Relaxed structures: R-3m Sr3V2O8(0001) on P63/mmc MoTe2(0001)

3 cells of Sr3V2O8(0001) on 7 of MoTe2(0001), with [10-10] along [5-4-10]; the film is strained by −2.9% and −2.9% in the plane and +2.1% along its normal. The learned potential PET-MAD placed the film on the substrate, for up to three pairs of terminations. DFT then relaxed up to 6 Å on each side of the interface, with the rest of the substrate held and the rest of the film rigid, and the same atoms of each slab alone.

The interface (28 Mo, 72 O, 27 Sr, 56 Te and 18 V atoms), relaxed in r2SCAN+rVV10:
201
Lattice="-1.7729 9.2123 0 -7.0916 -6.1415 0 0 0 60.48" pbc="T T F"
Te -7.097 -2.047 6.876
Te -3.551 -2.047 6.876
Te -5.324 1.024 6.876
Te -1.778 1.024 6.876
Te -7.097 4.094 6.876
Te -3.551 4.094 6.876
Te -1.778 7.165 6.876
Mo -7.099 -4.094 8.665
Mo -5.326 -1.023 8.665
Mo -1.78 -1.023 8.665
Mo -7.099 2.048 8.665
Mo -3.553 2.048 8.665
Mo -5.326 5.119 8.665
Mo -1.78 5.119 8.665
Te -7.098 -2.047 10.459
Te -3.552 -2.047 10.459
Te -5.325 1.023 10.459
Te -1.779 1.023 10.459
Te -7.098 4.094 10.459
Te -3.552 4.094 10.459
Te -1.779 7.165 10.459
Te -7.092 -4.094 13.937
Te -5.319 -1.024 13.937
Te -1.773 -1.024 13.937
Te -7.092 2.047 13.937
Te -3.546 2.047 13.937
Te -5.319 5.118 13.937
Te -1.773 5.118 13.937
Mo -7.092 -2.047 15.732
Mo -3.546 -2.047 15.732
Mo -5.319 1.024 15.732
Mo -1.773 1.024 15.732
Mo -7.092 4.094 15.732
Mo -3.546 4.094 15.732
Mo -1.773 7.165 15.732
Te -7.092 -4.094 17.528
Te -5.319 -1.024 17.528
Te -1.773 -1.024 17.528
Te -7.092 2.047 17.528
Te -3.546 2.047 17.528
Te -5.319 5.118 17.528
Te -1.773 5.118 17.528
Te -7.092 -2.047 21.057
Te -3.546 -2.047 21.057
Te -5.319 1.024 21.057
Te -1.773 1.024 21.057
Te -7.092 4.094 21.057
Te -3.546 4.094 21.057
Te -1.773 7.165 21.057
Mo -7.092 -4.094 22.852
Mo -5.319 -1.024 22.852
Mo -1.773 -1.024 22.852
Mo -7.092 2.047 22.852
Mo -3.546 2.047 22.852
Mo -5.319 5.118 22.852
Mo -1.773 5.118 22.852
Te -7.092 -2.047 24.647
Te -3.546 -2.047 24.647
Te -5.319 1.024 24.647
Te -1.773 1.024 24.647
Te -7.092 4.094 24.647
Te -3.546 4.094 24.647
Te -1.773 7.165 24.647
Te -7.087 -4.102 28.137
Te -5.306 -1.029 28.136
Te -1.761 -1.035 28.127
Te -7.087 2.034 28.13
Te -3.538 2.04 28.128
Te -5.304 5.103 28.135
Te -1.769 5.116 28.132
Mo -3.522 -2.057 29.924
Mo -7.094 -2.043 29.924
Mo -5.31 1.027 29.924
Mo -1.781 1.003 29.922
Mo -7.081 4.071 29.923
Mo -3.528 4.076 29.93
Mo -1.769 7.159 29.932
Te -7.086 -4.094 31.679
Te -5.301 -1.039 31.69
Te -1.766 -1.033 31.739
Te -7.087 2.038 31.733
Te -3.536 2.034 31.737
Te -5.316 5.104 31.702
Te -1.762 5.116 31.735
Sr -5.72 0.131 34.923
Sr -0.385 1.059 34.936
Sr -3.878 5.201 34.912
O -6.525 -2.307 35.187
O -3.809 -2.15 35.207
O -4.763 2.773 35.202
O -2.052 2.986 35.24
O -3.001 7.86 35.235
O -7.396 1.996 35.323
O -3.247 0.517 35.479
O -6.821 4.618 35.454
O -1.447 5.641 35.523
V -5.13 -2.959 35.896
V -3.359 2.149 35.927
V -1.6 7.265 35.983
O -5.824 0.294 37.228
O -0.512 1.326 37.231
O -4.09 5.375 37.22
Sr -2.741 -1.084 37.387
Sr -6.221 3.073 37.386
Sr -0.906 4.032 37.385
O -5.203 -2.715 37.605
O -3.454 2.394 37.626
O -1.738 7.504 37.673
V -5.737 0.114 38.922
V -0.418 1.128 38.923
V -3.961 5.221 38.918
O -6.993 -0.865 39.503
O -4.251 -0.498 39.468
O -1.68 0.159 39.508
O -7.791 3.593 39.459
O -5.212 4.249 39.52
O -2.471 4.614 39.453
O -5.929 1.659 39.587
O -0.603 2.673 39.593
O -4.161 6.767 39.582
Sr -5.141 -2.962 40.083
Sr -3.368 2.156 40.083
Sr -1.596 7.274 40.083
Sr -2.778 -0.915 41.566
Sr -6.324 3.18 41.566
Sr -1.005 4.203 41.566
O -6.2 -4.111 42.161
O -5.603 -1.469 42.158
O -7.16 0.788 42.154
O -4.427 1.007 42.161
O -1.841 1.811 42.154
O -3.83 3.649 42.158
O -5.387 5.906 42.154
O -2.654 6.124 42.161
O -2.057 8.767 42.158
V -5.732 0.109 42.779
V -0.413 1.132 42.779
V -3.959 5.227 42.779
O -2.78 -0.915 44.017
O -6.326 3.18 44.017
O -1.007 4.203 44.017
Sr -5.138 -2.961 44.252
Sr -3.365 2.156 44.252
Sr -1.592 7.274 44.252
O -5.737 0.109 44.487
O -0.418 1.132 44.487
O -3.964 5.227 44.487
V -2.777 -0.915 45.725
V -6.323 3.179 45.725
V -1.004 4.203 45.725
O -6.67 -2.625 46.346
O -4.085 -1.806 46.346
O -2.895 0.664 46.346
O -7.631 2.289 46.346
O -4.897 2.493 46.346
O -2.312 3.312 46.346
O -6.44 4.758 46.346
O -1.122 5.782 46.346
O -3.124 7.611 46.346
Sr -5.732 0.108 46.939
Sr -0.414 1.132 46.939
Sr -3.959 5.226 46.939
Sr -5.142 -2.962 48.422
Sr -3.369 2.156 48.422
Sr -1.596 7.274 48.422
O -6.854 -0.955 48.996
O -4.25 -0.331 48.999
O -1.535 0.069 48.996
O -6.089 1.614 48.994
O -0.77 2.638 48.994
O -7.796 3.764 48.999
O -5.081 4.163 48.996
O -2.478 4.787 48.999
O -4.316 6.732 48.994
V -2.777 -0.914 49.601
V -6.323 3.18 49.601
V -1.004 4.204 49.601
O -5.122 -2.969 50.847
O -3.349 2.149 50.847
O -1.576 7.266 50.847
Sr -5.74 0.111 51.136
Sr -0.421 1.134 51.136
Sr -3.967 5.229 51.136
O -2.767 -0.917 51.306
O -6.313 3.177 51.306
O -0.994 4.201 51.306
V -5.139 -2.964 52.561
V -3.366 2.154 52.561
V -1.593 7.272 52.561
O -6.468 -3.818 53.172
O -5.221 -1.385 53.171
O -7.285 0.413 53.19
O -4.695 1.3 53.172
O -1.966 1.437 53.19
O -8.767 2.709 53.171
O -3.448 3.733 53.171
O -5.512 5.531 53.19
O -2.922 6.418 53.172
Sr -2.777 -0.918 53.624
Sr -6.323 3.176 53.624
Sr -1.004 4.2 53.624

The strained slab of R-3m Sr3V2O8(0001) alone (72 O, 27 Sr and 18 V atoms), relaxed in r2SCAN+rVV10:
117
Lattice="-1.7729 9.2123 0 -7.0916 -6.1415 0 0 0 32" pbc="T T F"
Sr -5.733 0.161 6.65
Sr -0.41 1.178 6.649
Sr -3.956 5.268 6.651
O -6.5 -2.222 6.967
O -3.235 0.624 6.984
O -4.733 2.888 6.974
O -6.781 4.72 6.985
O -1.462 5.744 6.987
O -2.958 8.011 6.967
O -3.766 -2.069 7.229
O -7.32 2.032 7.228
O -1.999 3.053 7.224
V -5.143 -2.95 7.679
V -3.371 2.164 7.681
V -1.601 7.286 7.681
O -5.861 -0.034 8.952
O -0.539 0.988 8.952
O -4.087 5.077 8.953
Sr -2.661 -0.798 9.125
Sr -6.209 3.297 9.124
Sr -0.886 4.317 9.123
O -5.347 -3.103 9.378
O -3.566 2.007 9.38
O -1.805 7.133 9.379
V -5.732 0.11 10.651
V -0.413 1.134 10.651
V -3.959 5.227 10.651
O -4.252 -0.48 11.227
O -5.963 1.695 11.21
O -0.645 2.718 11.21
O -7.796 3.615 11.228
O -2.478 4.638 11.228
O -4.191 6.812 11.21
O -6.963 -0.843 11.318
O -1.643 0.179 11.319
O -5.189 4.273 11.319
Sr -5.144 -2.96 11.821
Sr -3.371 2.158 11.821
Sr -1.598 7.276 11.821
Sr -2.781 -0.912 13.304
Sr -6.327 3.182 13.304
Sr -1.008 4.206 13.304
O -6.203 -4.109 13.899
O -5.606 -1.467 13.897
O -7.163 0.79 13.892
O -4.43 1.009 13.899
O -1.844 1.814 13.892
O -3.833 3.651 13.897
O -5.39 5.908 13.892
O -2.657 6.127 13.899
O -2.06 8.769 13.897
V -5.734 0.111 14.518
V -0.416 1.135 14.518
V -3.962 5.229 14.518
O -2.783 -0.912 15.755
O -6.329 3.182 15.755
O -1.01 4.206 15.755
Sr -5.141 -2.959 15.99
Sr -3.368 2.159 15.99
Sr -1.595 7.277 15.99
O -5.739 0.111 16.226
O -0.421 1.135 16.226
O -3.967 5.229 16.226
V -2.78 -0.913 17.463
V -6.326 3.182 17.463
V -1.007 4.205 17.463
O -6.673 -2.623 18.084
O -4.088 -1.803 18.085
O -2.897 0.666 18.084
O -7.634 2.291 18.085
O -4.9 2.495 18.084
O -2.315 3.314 18.085
O -6.443 4.76 18.084
O -1.125 5.784 18.084
O -3.127 7.613 18.084
Sr -5.735 0.111 18.677
Sr -0.417 1.134 18.677
Sr -3.962 5.229 18.677
Sr -5.145 -2.959 20.16
Sr -3.372 2.159 20.16
Sr -1.599 7.277 20.16
O -6.856 -0.953 20.735
O -4.253 -0.328 20.737
O -1.538 0.071 20.735
O -6.092 1.617 20.732
O -0.773 2.64 20.732
O -7.799 3.766 20.737
O -5.083 4.165 20.735
O -2.481 4.79 20.737
O -4.319 6.735 20.732
V -2.78 -0.912 21.339
V -6.325 3.183 21.339
V -1.007 4.206 21.339
O -5.125 -2.967 22.585
O -3.352 2.151 22.585
O -1.579 7.269 22.585
Sr -5.743 0.113 22.874
Sr -0.424 1.137 22.874
Sr -3.97 5.231 22.874
O -2.77 -0.915 23.044
O -6.316 3.18 23.044
O -0.997 4.203 23.044
V -5.142 -2.962 24.299
V -3.369 2.156 24.299
V -1.596 7.274 24.299
O -6.471 -3.815 24.911
O -5.224 -1.383 24.91
O -7.288 0.415 24.928
O -4.698 1.303 24.911
O -1.969 1.439 24.928
O -8.77 2.711 24.91
O -3.451 3.735 24.91
O -5.515 5.533 24.928
O -2.925 6.421 24.911
Sr -2.78 -0.916 25.362
Sr -6.326 3.179 25.362
Sr -1.007 4.202 25.362
